Relaxed structures: I4/mmm MoSi2(001) on Pm-3m YMg(110)

6 cells of MoSi2(001) on 3 of YMg(110), with [100] along [1-11]; the film is strained by +3.0% and −2.9% in the plane and +0.4% along its normal. The learned potential PET-MAD placed the film on the substrate, for up to three pairs of terminations. DFT then relaxed up to 6 Å on each side of the interface, with the rest of the substrate held and the rest of the film rigid, and the same atoms of each slab alone.

The interface (15 Mg, 18 Mo, 36 Si and 15 Y atoms), relaxed in r2SCAN+rVV10:
84
Lattice="3.8025 5.3775 0 -7.6049 5.3775 0 0 0 38.4" pbc="T T F"
Mg -1.903 2.679 7.688
Mg -5.705 8.057 7.688
Mg -1.903 8.057 7.688
Y -3.804 5.367 7.848
Y -0.001 5.367 7.848
Y -3.804 10.744 7.848
Y -0.004 2.687 10.357
Mg -5.704 5.377 10.444
Mg -1.901 5.377 10.444
Mg 1.901 5.377 10.444
Y -3.807 8.065 10.357
Y -0.004 8.065 10.357
Y 0 0 13.073
Mg -1.901 2.689 13.073
Mg 1.901 2.689 13.073
Y -3.803 5.378 13.073
Y 0 5.378 13.073
Mg -1.901 8.066 13.073
Y -0.005 2.69 15.7
Mg -5.688 5.408 15.672
Mg 1.882 5.358 15.673
Y -3.8 8.074 15.702
Y -3.802 2.697 15.81
Mg -1.899 5.385 15.898
Y -0.002 0.012 18.256
Mg 1.897 2.702 18.383
Mg -1.57 2.982 18.619
Y -4.087 5.138 18.555
Y 0.286 5.65 18.557
Mg -2.229 7.806 18.621
Si -1.37 0.993 20.511
Si -3.801 2.708 20.459
Si 0.535 3.606 20.508
Si -6.232 4.424 20.511
Si -1.901 5.4 20.484
Si -4.334 7.188 20.507
Mo 2.839 4.062 21.698
Mo -6.639 6.733 21.698
Mo -1.598 3.166 21.808
Mo -4.089 4.939 21.814
Mo 0.288 5.856 21.814
Mo -2.202 7.63 21.809
Si -1.258 0.919 23.028
Si 0.638 3.596 23.033
Si -6.345 4.499 23.028
Si -4.439 7.199 23.033
Si -3.801 2.709 23.065
Si -1.9 5.398 23.071
Si 0.953 1.362 24.353
Si -1.582 3.153 24.377
Si 2.853 4.055 24.353
Si -4.121 4.951 24.375
Si 0.322 5.843 24.375
Si -2.217 7.642 24.377
Mo -1.266 0.916 25.674
Mo -3.801 2.708 25.674
Mo 0.635 3.605 25.674
Mo -6.336 4.501 25.674
Mo -1.9 5.397 25.674
Mo -4.435 7.19 25.674
Si 0.953 1.365 26.948
Si -1.582 3.157 26.948
Si 2.854 4.053 26.948
Si -4.117 4.95 26.948
Si 0.319 5.846 26.948
Si -2.216 7.639 26.948
Si -1.265 0.913 28.253
Si -3.8 2.706 28.253
Si 0.636 3.602 28.253
Si -6.335 4.498 28.253
Si -1.899 5.394 28.253
Si -4.434 7.187 28.253
Mo 0.951 1.36 29.504
Mo -1.584 3.152 29.504
Mo 2.852 4.048 29.504
Mo -4.119 4.945 29.504
Mo 0.317 5.841 29.504
Mo -2.218 7.634 29.504
Si -1.264 0.912 30.75
Si -3.799 2.704 30.75
Si 0.637 3.6 30.75
Si -6.334 4.497 30.75
Si -1.898 5.393 30.75
Si -4.433 7.185 30.75

The strained slab of I4/mmm MoSi2(001) alone (18 Mo and 36 Si atoms), relaxed in r2SCAN+rVV10:
54
Lattice="3.8025 5.3775 0 -7.6049 5.3775 0 0 0 24" pbc="T T F"
Si -1.265 0.918 6.915
Si -3.8 2.71 6.915
Si 0.636 3.607 6.915
Si -6.335 4.503 6.915
Si -1.899 5.399 6.915
Si -4.434 7.192 6.915
Mo 0.953 1.366 8.117
Mo -1.582 3.159 8.117
Mo 2.854 4.055 8.117
Mo -4.117 4.951 8.117
Mo 0.319 5.847 8.117
Mo -2.216 7.64 8.117
Si -1.266 0.918 9.402
Si -3.801 2.711 9.402
Si 0.635 3.607 9.402
Si -6.336 4.503 9.402
Si -1.899 5.399 9.402
Si -4.434 7.192 9.402
Si 0.951 1.367 10.705
Si -1.584 3.16 10.705
Si 2.852 4.056 10.705
Si -4.119 4.952 10.705
Si 0.317 5.848 10.705
Si -2.218 7.641 10.705
Mo -1.268 0.919 12.002
Mo -3.803 2.712 12.002
Mo 0.634 3.608 12.002
Mo -6.338 4.504 12.002
Mo -1.901 5.4 12.002
Mo -4.436 7.193 12.002
Si 0.951 1.368 13.276
Si -1.584 3.16 13.276
Si 2.853 4.057 13.276
Si -4.119 4.953 13.276
Si 0.318 5.849 13.276
Si -2.217 7.642 13.276
Si -1.267 0.916 14.582
Si -3.802 2.709 14.582
Si 0.634 3.605 14.582
Si -6.337 4.501 14.582
Si -1.901 5.398 14.582
Si -4.436 7.19 14.582
Mo 0.949 1.363 15.832
Mo -1.586 3.156 15.832
Mo 2.85 4.052 15.832
Mo -4.121 4.948 15.832
Mo 0.315 5.844 15.832
Mo -2.22 7.637 15.832
Si -1.266 0.915 17.078
Si -3.801 2.707 17.078
Si 0.635 3.603 17.078
Si -6.336 4.5 17.078
Si -1.9 5.396 17.078
Si -4.435 7.189 17.078
